Relaxed point defects in AgAu2O15Sc6Ga3 (Cm)

Each is one defect in a periodic cell, named by the atoms that it adds and removes. Nearby atoms may have rearranged, and its site needn't be the most stable one. Unless it was free, the lattice is the bulk crystal's, which may come from another functional.

Ga in place of one O atom (Ag3Au6Ga10O44Sc18, charge +1), loosely relaxed in r2SCAN:
81
Lattice="8.4762 -4.8945 -0.0141 8.4762 4.8945 -0.0141 -0.0198 0 11.9671" pbc="T T T"
Au 6.618 1.63 0.038
Ag 9.513 0.967 0.27
O 9.406 -3.298 2.032
O 6.539 -1.61 1.978
O 12.185 -1.578 1.995
O 3.812 0.015 2.046
O 15.095 0.032 1.997
O 12.228 1.582 1.985
O 9.378 3.325 2.011
O 6.632 1.587 2.064
O 9.464 0.077 2.276
Sc 11.255 -3.272 2.918
Sc 2.834 -1.612 2.92
Sc 8.495 -1.647 2.88
Sc 14.133 -1.613 2.88
Sc 14.126 1.62 2.943
Sc 8.475 -4.838 3.047
Sc 5.62 0.001 3.131
Sc 11.284 -0.005 3.212
Sc 8.484 1.617 3.255
O 7.507 -3.183 4.031
O 4.657 -1.71 4.034
O 7.528 -0.103 4.036
O 13.268 -0.014 4.023
O 4.689 1.722 4.016
O 7.444 3.297 4.024
O 10.313 -1.732 4.062
O 1.951 -0.029 4.054
O 10.446 1.771 4.072
O 5.617 -0.015 5.812
O 11.287 -0.028 5.808
O 8.479 1.612 5.753
Ga 7.538 -3.287 5.934
Ga 7.495 0.002 5.942
Ga 13.184 -0.017 5.94
Ga 4.711 1.625 5.93
Ga 7.529 3.248 5.944
O 8.478 4.876 5.905
Ga 4.711 -1.66 5.961
Ga 10.364 -1.672 5.969
Ga 1.884 -0.021 5.967
Ga 10.361 1.616 6.004
O 2.84 1.598 6.148
O 14.143 1.604 6.099
O 8.46 -1.631 6.218
O 5.652 3.251 6.182
O 11.304 3.252 6.245
O 7.598 -3.37 7.942
O 10.401 -1.661 7.949
O 4.796 -1.618 7.926
O 13.068 -0.016 7.901
O 7.455 0.09 7.88
O 4.768 1.515 7.915
O 10.3 1.502 7.936
O 7.617 3.144 7.898
O 1.784 0.016 7.971
Sc 8.406 -1.579 8.554
Sc 11.32 3.237 8.742
Sc 2.925 1.558 8.777
Sc 14.133 1.577 8.835
Sc 5.644 3.225 8.765
Sc 8.407 4.752 8.899
Sc 11.305 -0.054 9.02
Sc 8.475 1.567 9.033
Sc 5.637 -0.042 9.058
O 3.745 -0.073 9.842
O 15.001 -0.091 9.792
O 6.67 -1.695 9.871
O 12.289 -1.72 9.892
O 9.344 -0.182 9.887
O 12.251 1.645 9.898
O 9.46 3.197 9.931
O 6.586 1.645 9.979
Au 9.533 -3.676 11.109
Ga 9.327 -1.33 11.553
Au 6.588 -1.654 11.911
Au 12.196 -1.655 11.927
Ag 3.785 0.003 11.926
Ag 15.068 0.017 11.876
Au 12.262 1.628 11.926
Au 9.396 3.529 11.947

Ga in place of one O atom (Ag3Au6Ga10O44Sc18, charge +3), loosely relaxed in r2SCAN:
81
Lattice="8.4762 -4.8945 -0.0141 8.4762 4.8945 -0.0141 -0.0198 0 11.9671" pbc="T T T"
Au 12.417 -1.607 0.017
Ag 15.044 0.013 -0.025
Ag 9.095 0.392 0.043
Au 6.541 1.658 0.025
Au 9.437 3.274 -0.016
O 9.379 -3.341 2.019
O 6.543 -1.598 1.973
O 12.249 -1.591 2.009
O 3.806 -0.02 2.036
O 15.096 -0.011 2.039
O 6.546 1.59 2.037
O 12.196 1.574 1.958
O 9.384 3.291 1.998
O 9.454 0.001 2.06
Sc 8.474 -1.668 2.88
Sc 2.831 -1.635 2.935
Sc 2.792 1.587 2.913
Sc 14.109 1.619 2.909
Sc 8.467 1.609 2.997
Sc 5.66 3.267 3.016
Sc 8.467 -4.874 3.129
Sc 11.275 0 3.124
Sc 5.61 -0.025 3.161
O 7.479 -3.18 4.025
O 4.649 -1.741 4.036
O 10.319 -1.719 4.031
O 1.962 -0.019 4.046
O 7.596 -0.041 4.003
O 13.215 0.019 4.015
O 4.637 1.687 4.019
O 10.347 1.689 4.023
O 7.509 3.191 4.015
O 5.634 -0.025 5.763
O 8.462 4.881 5.808
Ga 7.518 -3.288 5.939
Ga 10.347 -1.671 5.931
Ga 7.508 0.014 5.906
O 11.279 -0.022 5.913
Ga 13.185 -0.011 5.927
Ga 4.731 1.617 5.924
Ga 10.341 1.632 5.938
Ga 7.526 3.254 5.937
Ga 4.701 -1.654 5.975
Ga 1.863 -0.03 5.962
O 8.462 1.628 6.062
O 5.654 3.256 6.057
O 8.44 -1.631 6.205
O 2.841 1.59 6.217
O 14.13 1.612 6.158
O 11.289 3.253 6.192
O 10.35 -1.665 7.944
O 4.764 -1.574 7.947
O 13.141 -0.058 7.906
O 7.409 0.062 7.905
O 4.824 1.561 7.909
O 10.311 1.566 7.928
O 7.545 3.275 7.945
O 7.615 -3.388 7.968
O 1.72 0.006 7.982
Sc 8.348 -1.584 8.527
Sc 2.939 1.533 8.578
Sc 2.827 -1.632 8.817
Sc 11.326 0.042 8.792
Sc 8.434 1.636 8.835
Sc 14.128 1.61 8.821
Sc 5.657 3.247 8.865
Sc 8.4 4.783 9.042
Sc 5.625 -0.034 9.115
O 3.689 0.018 9.837
O 6.672 -1.69 9.884
O 12.076 -1.694 9.937
O 9.458 -0.251 9.946
O 14.974 -0.041 9.885
O 12.237 1.629 9.868
O 9.429 3.156 9.936
O 6.611 1.669 9.972
Ga 10.17 -1.731 10.933
Au 9.203 -3.76 11.658
Au 6.589 -1.636 11.913
Ag 3.735 -0.052 11.919
Au 12.197 1.61 11.899

Ga in place of one O atom (Ag3Au6Ga10O44Sc18, charge +5), loosely relaxed in r2SCAN:
81
Lattice="8.4762 -4.8945 -0.0141 8.4762 4.8945 -0.0141 -0.0198 0 11.9671" pbc="T T T"
Au 12.349 -1.791 0.032
Ag 3.828 -0.176 0.007
Au 6.658 1.559 -0.007
Au 6.605 -1.674 0.101
O 12.322 1.707 1.947
O 9.187 -3.306 1.974
O 12.376 -1.885 2.012
O 9.306 -0.047 1.99
O 15.188 0.132 2.011
O 6.58 1.516 2.028
O 9.415 3.264 1.977
O 6.635 -1.734 2.121
O 3.859 -0.032 2.095
Sc 11.265 0.032 2.438
Sc 2.603 1.489 2.506
Sc 5.861 3.364 2.536
Sc 5.731 -0.18 2.958
Sc 8.505 1.586 2.971
Sc 11.315 3.238 2.989
Sc 8.51 -1.646 3.194
Sc 14.125 1.565 3.183
Sc 8.467 4.864 3.153
O 10.556 -1.686 3.7
O 13.093 -0.201 3.706
O 10.423 1.525 3.946
O 4.697 -1.672 4.042
O 7.541 0.003 4.036
O 1.952 0.07 3.979
O 7.429 3.193 3.976
O 7.546 -3.283 4.081
Ga 12.127 -1.47 4.607
O 13.825 -1.684 5.74
O 5.549 0.146 5.717
O 11.476 -3.036 5.757
O 8.575 -1.635 5.762
O 14.078 1.528 5.756
O 11.41 -0.215 5.917
Ga 1.92 0.033 5.894
Ga 10.396 1.568 5.864
Ga 7.48 3.225 5.889
O 8.493 4.836 5.904
Ga 7.546 -3.293 5.993
Ga 4.707 -1.619 5.962
Ga 7.503 0.005 5.955
O 11.282 3.255 6.039
O 8.496 1.628 6.065
Ga 10.266 -1.675 6.436
Ga 13.252 0.047 6.419
Ga 4.732 1.575 6.488
O 1.961 0.199 7.81
O 10.465 1.462 7.811
O 7.305 3.269 7.798
O 7.504 -3.2 7.872
O 4.836 -1.63 7.866
O 7.429 -0.106 7.858
O 10.38 -1.674 8.201
O 13.177 -0.038 8.187
O 4.703 1.648 8.25
Sc 2.832 -1.626 8.691
Sc 8.48 1.608 8.67
Sc 8.465 4.876 8.771
Sc 5.674 -3.248 9.074
Sc 8.431 -1.626 9.068
Sc 5.655 -0.05 9.128
Sc 11.248 0.051 9.209
Sc 2.795 1.558 9.267
Sc 5.716 3.266 9.259
O 9.42 3.243 9.725
O 9.314 -3.351 9.944
O 3.727 -0.156 9.905
O 15.191 0.04 9.884
O 9.304 0.079 9.854
O 6.737 1.584 9.949
O 12.22 1.754 9.9
O 12.234 -1.62 10.047
O 6.596 -1.655 10.054
Au 9.413 3.254 11.836
Au 9.278 -3.323 11.942
Ag 9.196 0.052 11.906
Ag 15.216 0.105 11.928
Au 12.254 1.719 11.905

Ga in place of one O atom (Ag3Au6Ga10O44Sc18, charge -1), loosely relaxed in r2SCAN:
81
Lattice="8.4762 -4.8945 -0.0141 8.4762 4.8945 -0.0141 -0.0198 0 11.9671" pbc="T T T"
Au 9.529 3.211 0.004
Au 8.033 -4.202 0.115
Au 11.323 -2.053 0.28
O 6.587 -1.538 1.988
O 15.166 0.01 2.017
O 6.604 1.602 2.009
O 12.235 1.602 1.986
O 9.44 3.317 2.042
O 12.336 -1.458 2.13
O 3.88 0.014 2.077
O 9.523 0.038 2.088
O 9.397 -3.323 2.229
Sc 5.702 -3.256 2.877
Sc 11.323 -3.234 2.892
Sc 2.87 -1.591 2.946
Sc 8.532 -1.631 2.902
Sc 14.196 -1.584 2.942
Sc 8.532 1.641 2.95
Sc 8.521 -4.836 3.245
Sc 5.668 0.008 3.203
Sc 11.339 0.027 3.228
O 7.464 -3.123 4.05
O 4.696 -1.735 4.031
O 10.353 -1.688 4.045
O 7.658 0.008 4.01
O 13.352 0.074 4.041
O 4.714 1.743 4.033
O 10.374 1.778 4.043
O 2.058 -0.001 4.09
O 7.528 3.18 4.052
O 8.501 -4.857 5.701
O 5.681 -0.006 5.669
O 11.328 0.032 5.681
Ga 10.389 -1.599 5.934
Ga 7.551 0.04 5.924
Ga 13.215 0.05 5.936
Ga 4.771 1.644 5.918
Ga 7.559 -3.238 5.967
Ga 4.742 -1.615 5.97
Ga 1.905 0.024 6.003
Ga 10.398 1.659 5.978
Ga 7.588 3.281 5.972
O 14.169 -1.591 6.147
O 8.518 1.641 6.052
O 5.702 -3.223 6.179
O 2.863 -1.6 6.193
O 8.486 -1.595 6.159
O 2.878 1.658 6.183
O 13.037 0.079 7.828
O 4.876 1.477 7.824
O 7.652 -3.346 7.938
O 4.792 -1.521 7.92
O 10.408 -1.52 7.852
O 1.738 0.036 7.942
O 7.415 0.075 7.869
O 10.418 1.555 7.906
O 7.681 3.335 7.901
Sc 8.461 -1.536 8.585
Sc 2.97 1.666 8.591
Sc 14.117 -1.595 8.653
Sc 5.674 -3.273 8.784
Sc 2.841 -1.595 8.769
Sc 8.518 1.627 8.862
Sc 5.656 0.012 9.115
Sc 11.329 -0.039 9.079
Sc 8.399 4.855 9.159
O 12.357 -1.698 9.653
O 14.889 -0.041 9.728
O 3.696 0.049 9.82
O 9.341 -0.038 9.827
O 6.681 -1.663 9.869
O 6.644 1.714 9.917
O 12.286 1.701 9.899
O 9.509 3.182 9.924
Ga 9.69 -3.016 10.842
Ag 13.964 -0.596 11.807
Au 6.614 -1.598 11.907
Ag 3.831 0.083 11.926
Ag 9.378 0.084 11.941
Au 6.61 1.631 11.944
Au 12.21 1.67 11.923

Ga in place of one O atom (Ag3Au6Ga10O44Sc18, charge -3), loosely relaxed in r2SCAN:
81
Lattice="8.4762 -4.8945 -0.0141 8.4762 4.8945 -0.0141 -0.0198 0 11.9671" pbc="T T T"
Au 9.542 3.196 -0.01
Au 7.909 -4.303 0.144
Au 11.413 -2.128 0.219
O 6.558 -1.536 2.028
O 6.622 1.605 2
O 12.261 1.618 1.994
O 9.464 3.314 2.039
O 12.344 -1.434 2.144
O 3.907 -0.011 2.131
O 15.182 0.016 2.067
O 9.564 0.098 2.12
O 9.421 -3.331 2.229
Sc 8.562 -1.608 2.831
Sc 5.719 -3.247 2.904
Sc 11.347 -3.23 2.863
Sc 14.201 -1.578 2.942
Sc 8.553 1.648 2.936
Sc 2.889 -1.579 2.959
Sc 8.54 -4.818 3.247
Sc 5.677 0.014 3.192
Sc 11.338 0.03 3.212
O 10.362 -1.678 4.036
O 7.672 0.016 4.012
O 4.741 1.756 4.035
O 7.502 -3.105 4.058
O 4.715 -1.742 4.054
O 2.054 0.003 4.087
O 13.363 0.08 4.053
O 10.384 1.789 4.056
O 7.546 3.184 4.058
O 8.521 -4.844 5.711
O 5.69 0.015 5.687
O 11.336 0.03 5.694
Ga 10.409 -1.604 5.944
Ga 7.568 0.039 5.918
Ga 13.23 0.056 5.933
Ga 4.762 1.652 5.933
Ga 7.596 -3.22 5.983
Ga 4.761 -1.609 5.965
Ga 1.923 0.042 6.014
Ga 10.415 1.674 5.96
Ga 7.6 3.297 5.964
O 8.52 -1.58 6.148
O 14.179 -1.591 6.133
O 2.882 1.663 6.113
O 8.528 1.651 6.083
O 5.734 -3.225 6.166
O 2.876 -1.575 6.152
O 13.052 0.082 7.813
O 4.831 1.523 7.844
O 7.684 -3.314 7.944
O 10.435 -1.562 7.884
O 4.799 -1.537 7.876
O 7.412 0.071 7.852
O 10.47 1.593 7.859
O 7.68 3.386 7.879
O 1.765 0.07 7.957
Sc 14.137 -1.575 8.637
Sc 8.492 -1.5 8.692
Sc 5.698 -3.256 8.764
Sc 2.87 -1.578 8.776
Sc 2.956 1.656 8.808
Sc 8.535 1.658 8.789
Sc 5.672 0.022 9.085
Sc 11.327 0.003 9.06
Sc 16.909 -0.007 9.188
O 12.399 -1.623 9.712
O 14.904 -0.019 9.709
O 9.384 0.103 9.723
O 6.596 -1.659 9.841
O 3.777 -0.032 9.776
O 6.661 1.728 9.895
O 12.304 1.711 9.896
O 9.525 3.167 9.903
Ga 9.507 -2.963 10.911
Ag 13.842 -0.696 11.743
Au 6.518 -1.644 11.914
Ag 9.101 -0.584 11.944
Ag 3.311 0.113 11.937
Au 6.643 1.63 11.926
Au 12.251 1.695 11.926

Ga in place of one O atom (Ag3Au6Ga10O44Sc18, charge +2, atomic moments summing to 0.8 μB), loosely relaxed in r2SCAN:
81
Lattice="8.4762 -4.8945 -0.0141 8.4762 4.8945 -0.0141 -0.0198 0 11.9671" pbc="T T T"
Au 6.617 1.625 0.045
Au 9.387 3.368 0.002
Ag 9.89 0.743 0.209
O 9.402 -3.298 1.995
O 6.518 -1.6 1.971
O 12.176 -1.568 1.985
O 3.812 0.012 2.042
O 15.092 0.033 1.987
O 12.25 1.599 1.969
O 9.369 3.278 2.02
O 6.621 1.584 2.067
O 9.458 0.062 2.189
Sc 11.256 -3.272 2.906
Sc 2.834 -1.615 2.931
Sc 8.491 -1.65 2.879
Sc 14.131 -1.614 2.876
Sc 14.126 1.616 2.948
Sc 8.469 -4.849 3.03
Sc 5.615 0.009 3.157
Sc 11.288 -0.007 3.205
Sc 8.475 1.625 3.224
O 7.511 -3.189 4.025
O 4.653 -1.715 4.044
O 7.546 -0.104 4.023
O 1.941 -0.023 4.05
O 13.261 -0.009 4.023
O 4.67 1.735 4.017
O 7.444 3.302 4.018
O 10.304 -1.721 4.051
O 10.444 1.745 4.056
O 5.618 -0.002 5.787
O 11.286 -0.025 5.82
O 8.478 1.624 5.776
Ga 7.537 -3.289 5.928
Ga 7.494 0.013 5.927
Ga 13.182 -0.014 5.943
Ga 4.708 1.637 5.931
Ga 7.529 3.258 5.943
O 8.475 4.88 5.911
Ga 10.365 -1.664 5.962
Ga 4.707 -1.648 5.967
Ga 1.875 -0.013 5.97
Ga 10.359 1.617 6.005
O 14.144 1.609 6.132
O 8.456 -1.625 6.209
O 2.832 1.605 6.165
O 5.655 3.259 6.183
O 11.293 3.256 6.247
O 4.795 -1.591 7.927
O 13.063 -0.017 7.913
O 7.45 0.119 7.871
O 4.764 1.532 7.921
O 7.625 3.174 7.915
O 7.617 -3.358 7.953
O 10.386 -1.639 7.963
O 1.78 0.029 7.998
O 10.292 1.495 7.956
Sc 8.395 -1.557 8.482
Sc 2.84 -1.647 8.756
Sc 2.926 1.577 8.777
Sc 14.138 1.583 8.802
Sc 5.649 3.24 8.787
Sc 8.417 4.768 8.935
Sc 11.315 -0.046 9.033
Sc 8.459 1.597 9.035
Sc 5.628 -0.019 9.058
O 15.011 -0.065 9.804
O 6.68 -1.674 9.873
O 12.28 -1.709 9.9
O 3.738 -0.052 9.856
O 12.282 1.666 9.89
O 9.459 3.195 9.949
O 9.306 -0.194 9.955
O 6.584 1.653 9.982
Au 9.601 -3.747 11.274
Ga 9.019 -1.448 11.42
Au 6.517 -1.622 11.916
Au 12.188 -1.62 11.929
Ag 3.791 0.008 11.932
Ag 15.078 -0.003 11.879
Au 12.387 1.683 11.915

Ga in place of one O atom (Ag3Au6Ga10O44Sc18, charge +4, atomic moments summing to 0.7 μB), loosely relaxed in r2SCAN:
81
Lattice="8.4762 -4.8945 -0.0141 8.4762 4.8945 -0.0141 -0.0198 0 11.9671" pbc="T T T"
Ag 3.818 -0.184 0.006
Au 6.666 1.564 -0.002
Au 6.612 -1.67 0.103
O 9.195 -3.266 1.987
O 12.262 -1.702 1.965
O 15.154 0.155 2.021
O 6.562 1.511 2.018
O 12.306 1.627 2.001
O 9.392 3.285 1.978
O 6.61 -1.689 2.141
O 9.376 -0.072 2.063
O 3.864 -0.012 2.074
Sc 2.624 1.515 2.475
Sc 5.826 3.358 2.461
Sc 11.244 0.068 2.805
Sc 2.827 -1.632 2.962
Sc 5.704 -0.144 3.049
Sc 8.481 1.603 2.957
Sc 8.491 -1.639 3.204
Sc 14.123 1.578 3.2
Sc 8.457 4.866 3.179
O 13.131 -0.274 3.94
O 4.651 -1.673 4.036
O 10.6 -1.739 3.962
O 7.556 0.031 4.034
O 1.956 0.079 3.957
O 10.368 1.632 3.975
O 7.404 3.197 3.951
O 7.541 -3.277 4.074
Ga 12.467 -2.034 4.398
O 5.589 0.071 5.711
O 14.092 1.56 5.744
O 8.532 -1.633 5.767
O 8.494 4.833 5.828
Ga 1.928 0.033 5.899
O 11.319 -0.046 5.928
Ga 10.364 1.62 5.915
O 3.056 1.721 5.869
O 5.435 3.106 5.866
Ga 7.469 3.223 5.891
Ga 7.546 -3.296 5.994
Ga 4.706 -1.644 5.981
Ga 7.521 -0.005 5.975
O 2.819 -1.622 6.062
Ga 10.346 -1.632 6.145
O 8.47 1.629 6.051
Ga 13.174 0.005 6.155
Ga 4.795 1.467 6.549
O 1.907 0.146 7.84
O 7.378 3.289 7.828
O 7.509 -3.225 7.866
O 4.819 -1.599 7.896
O 7.408 -0.067 7.887
O 10.396 1.577 7.863
O 10.358 -1.694 7.996
O 13.208 -0.022 8.001
O 4.732 1.605 8.293
Sc 8.474 1.622 8.748
Sc 2.821 -1.616 8.76
Sc 8.46 4.883 8.826
Sc 5.652 -3.262 8.998
Sc 8.458 -1.617 8.973
Sc 11.255 0.033 9.006
Sc 14.171 -1.592 9.155
Sc 5.662 -0.06 9.216
Sc 2.774 1.592 9.172
O 9.358 0.034 9.838
O 9.409 3.265 9.802
O 9.333 -3.298 9.942
O 3.702 -0.119 9.923
O 15.141 0.047 9.881
O 12.226 1.685 9.901
O 6.626 -1.693 10.045
O 12.208 -1.584 9.959
O 6.726 1.626 9.967
Au 9.275 -3.271 11.946
Au 12.229 -1.645 11.936
Ag 9.335 0.005 11.929
Ag 15.167 0.164 11.928
Au 12.246 1.645 11.929
Au 9.399 3.272 11.874

Ga in place of one Ag atom (Ag2Au6Ga10O45Sc18, charge +2), loosely relaxed in r2SCAN:
81
Lattice="8.4762 -4.8945 -0.0141 8.4762 4.8945 -0.0141 -0.0198 0 11.9671" pbc="T T T"
Au 9.423 -3.303 -0.013
Au 12.221 -1.673 -0.012
Ga 4.083 0.644 0.002
Au 12.252 1.535 -0.017
Au 6.552 1.562 -0.012
Au 9.336 3.231 -0.009
O 3.799 0.073 1.731
O 9.368 -3.318 2.01
O 6.542 -1.584 2.005
O 12.197 -1.599 2.002
O 6.536 1.575 2.001
O 12.196 1.553 1.996
O 9.338 3.299 2.005
O 9.451 -0.005 2.062
O 15.1 -0.013 2.053
Sc 8.458 -1.629 2.931
Sc 14.114 1.615 2.93
Sc 11.273 3.256 2.863
Sc 11.264 -3.263 2.971
Sc 14.119 -1.614 2.97
Sc 8.471 1.613 2.956
Sc 5.651 -0.01 3.198
Sc 11.259 0.007 3.188
Sc 16.914 -0.005 3.174
O 7.476 -3.188 4.025
O 4.624 -1.669 3.974
O 10.31 -1.723 4.015
O 1.983 -0.022 3.987
O 7.571 -0.005 4.02
O 13.235 -0.004 4.021
O 4.644 1.668 4.011
O 10.325 1.736 3.994
O 7.477 3.171 4.032
O 0.011 -0.004 5.777
O 5.637 -0.012 5.781
O 11.273 0.003 5.759
Ga 7.528 -3.259 5.971
Ga 4.685 -1.629 5.973
Ga 10.347 -1.637 5.97
Ga 1.887 -0.012 5.984
Ga 7.525 -0.004 5.977
Ga 13.167 0.002 5.965
Ga 4.697 1.623 5.981
Ga 10.356 1.643 5.964
Ga 7.53 3.254 5.977
O 5.631 -3.247 6.098
O 2.82 -1.63 6.068
O 8.471 -1.625 6.088
O 2.812 1.621 6.09
O 8.481 1.618 6.08
O 5.637 3.254 6.097
O 7.574 -3.336 7.92
O 10.406 -1.593 7.926
O 7.424 -0.004 7.932
O 13.076 -0.012 7.909
O 4.72 1.538 7.949
O 10.414 1.605 7.938
O 7.573 3.308 7.922
O 4.689 -1.547 7.977
O 1.845 -0.03 7.982
Sc 14.128 -1.62 8.8
Sc 2.807 1.629 8.835
Sc 8.48 1.609 8.837
Sc 14.122 1.609 8.821
Sc 8.472 -1.633 8.851
Sc 11.282 3.236 8.924
Sc 5.649 -0.018 9.042
Sc 11.274 -0.004 9.043
Sc 8.453 4.884 9.056
O 9.442 -3.231 9.934
O 6.614 -1.691 9.928
O 12.258 -1.686 9.94
O 9.357 -0.009 9.874
O 15.002 -0.015 9.859
O 12.267 1.64 9.939
O 6.6 1.663 9.942
O 9.411 3.196 9.946
O 3.776 0.084 10.238
Ag 15.057 0.013 11.938
Au 6.573 -1.637 11.95
Ag 9.402 -0.004 11.95

Ga in place of one Ag atom (Ag2Au6Ga10O45Sc18, charge +1, atomic moments summing to 0.8 μB), loosely relaxed in r2SCAN:
81
Lattice="8.4762 -4.8945 -0.0141 8.4762 4.8945 -0.0141 -0.0198 0 11.9671" pbc="T T T"
Au 9.417 -3.283 -0.013
Au 12.222 -1.657 -0.014
Ga 4.085 0.583 0.002
Au 12.25 1.563 -0.013
Au 9.361 3.244 -0.006
O 3.79 0.015 1.852
O 9.365 -3.316 2.012
O 6.543 -1.588 2.005
O 12.192 -1.585 2.02
O 6.547 1.582 2.018
O 12.193 1.559 2.006
O 9.349 3.303 2.013
O 9.454 -0.006 2.069
O 15.103 -0.011 2.056
Sc 8.46 -1.626 2.935
Sc 14.113 1.613 2.927
Sc 11.283 3.266 2.887
Sc 11.273 -3.272 2.956
Sc 14.115 -1.62 2.952
Sc 8.467 1.614 2.952
Sc 5.631 -0.008 3.184
Sc 11.261 0.002 3.194
Sc 16.915 -0.006 3.177
O 7.475 -3.186 4.026
O 4.643 -1.687 3.995
O 10.305 -1.725 4.021
O 1.964 -0.01 4.006
O 7.572 -0.009 4.022
O 13.242 -0.002 4.025
O 4.647 1.677 4.016
O 10.315 1.724 4.009
O 7.479 3.175 4.036
O 0.003 -0.001 5.777
O 5.633 -0.009 5.78
O 11.276 0.001 5.759
Ga 7.527 -3.259 5.971
Ga 4.688 -1.632 5.977
Ga 10.349 -1.639 5.971
Ga 1.883 -0.009 5.988
Ga 7.521 -0.004 5.969
Ga 13.168 0.001 5.965
Ga 4.696 1.625 5.979
Ga 10.356 1.643 5.972
Ga 7.528 3.255 5.975
O 5.636 -3.253 6.101
O 2.82 -1.628 6.058
O 8.47 -1.626 6.088
O 2.815 1.621 6.089
O 8.476 1.619 6.09
O 5.637 3.255 6.098
O 7.574 -3.334 7.919
O 10.402 -1.593 7.92
O 7.423 -0.01 7.921
O 13.078 -0.007 7.906
O 4.723 1.542 7.941
O 10.417 1.604 7.933
O 7.574 3.319 7.916
O 4.701 -1.557 7.959
O 1.825 -0.024 7.966
Sc 8.474 -1.628 8.84
Sc 2.815 1.618 8.849
Sc 8.479 1.612 8.824
Sc 14.122 1.609 8.818
Sc 5.648 3.27 8.826
Sc 2.82 -1.633 8.953
Sc 5.64 -0.014 9.047
Sc 11.276 -0.004 9.045
Sc 8.451 4.885 9.057
O 9.437 -3.226 9.929
O 6.612 -1.689 9.924
O 12.259 -1.679 9.918
O 9.354 -0.007 9.863
O 15.001 -0.012 9.855
O 12.272 1.646 9.937
O 6.615 1.669 9.917
O 9.412 3.2 9.943
O 3.733 0.021 10.123
Au 6.572 -1.633 11.948
Ag 9.406 -0.003 11.948
Ag 15.053 0 11.938
Au 6.556 1.583 11.95

Ga in place of one Au atom (Ag3Au5Ga10O45Sc18, charge +2), loosely relaxed in r2SCAN:
81
Lattice="8.4762 -4.8945 -0.0141 8.4762 4.8945 -0.0141 -0.0198 0 11.9671" pbc="T T T"
Au 12.14 -1.682 -0.02
Au 6.577 -1.63 -0.011
Ag 3.751 0.01 -0.005
Ag 9.384 0.043 -0.016
Ag 14.959 -0.048 -0.025
Au 6.573 1.641 -0.005
Au 12.234 1.607 -0.021
Au 9.411 3.316 -0.012
O 9.483 -3.239 1.712
O 6.536 -1.584 2.007
O 12.189 -1.602 1.99
O 9.461 0.009 2.042
O 15.098 -0.01 2.041
O 6.541 1.587 2.018
O 12.195 1.579 2.004
O 9.369 3.317 2.003
O 3.793 0.01 2.056
Sc 8.462 -1.605 2.908
Sc 14.12 -1.623 2.943
Sc 8.463 1.616 2.942
Sc 14.117 1.618 2.938
Sc 2.814 -1.625 2.956
Sc 2.834 1.616 3.029
Sc 5.624 -0.011 3.187
Sc 11.264 0.011 3.191
Sc 8.421 4.852 3.168
O 7.536 -3.193 3.977
O 4.655 -1.714 4.029
O 10.287 -1.727 4.004
O 1.906 0.018 4.015
O 7.6 -0.018 4.004
O 13.233 -0.006 4.012
O 4.66 1.711 4.033
O 10.306 1.713 4.018
O 7.491 3.194 4.022
O 5.641 0 5.766
O 11.276 -0.008 5.762
O 16.929 -0.001 5.766
Ga 7.536 -3.259 5.971
Ga 4.7 -1.635 5.983
Ga 10.337 -1.637 5.972
Ga 1.857 0 5.985
Ga 7.522 -0.002 5.967
Ga 13.171 -0.002 5.963
Ga 4.708 1.634 5.983
Ga 10.345 1.637 5.971
Ga 7.526 3.259 5.988
O 5.661 -3.269 6.09
O 2.81 -1.618 6.095
O 8.46 -1.629 6.084
O 2.817 1.627 6.1
O 8.46 1.626 6.08
O 5.648 3.266 6.094
O 4.732 -1.573 7.934
O 10.362 -1.597 7.94
O 7.434 -0.011 7.936
O 13.068 -0.01 7.914
O 4.738 1.568 7.931
O 10.38 1.574 7.924
O 7.573 3.329 7.946
O 7.604 -3.321 7.966
O 1.755 0.014 7.954
Sc 14.126 -1.618 8.83
Sc 2.833 1.608 8.777
Sc 14.116 1.614 8.826
Sc 2.811 -1.626 8.851
Sc 8.444 -1.599 8.859
Sc 8.462 1.619 8.855
Sc 11.263 0.006 9.034
Sc 5.621 -0.006 9.069
Sc 8.437 4.879 9.092
O 6.596 -1.681 9.94
O 12.227 -1.699 9.939
O 3.687 0.013 9.906
O 9.346 -0.005 9.894
O 14.984 -0.009 9.877
O 6.595 1.677 9.94
O 12.251 1.666 9.925
O 9.434 3.217 9.945
O 9.481 -3.243 10.2
Ga 10.004 -3.154 11.941
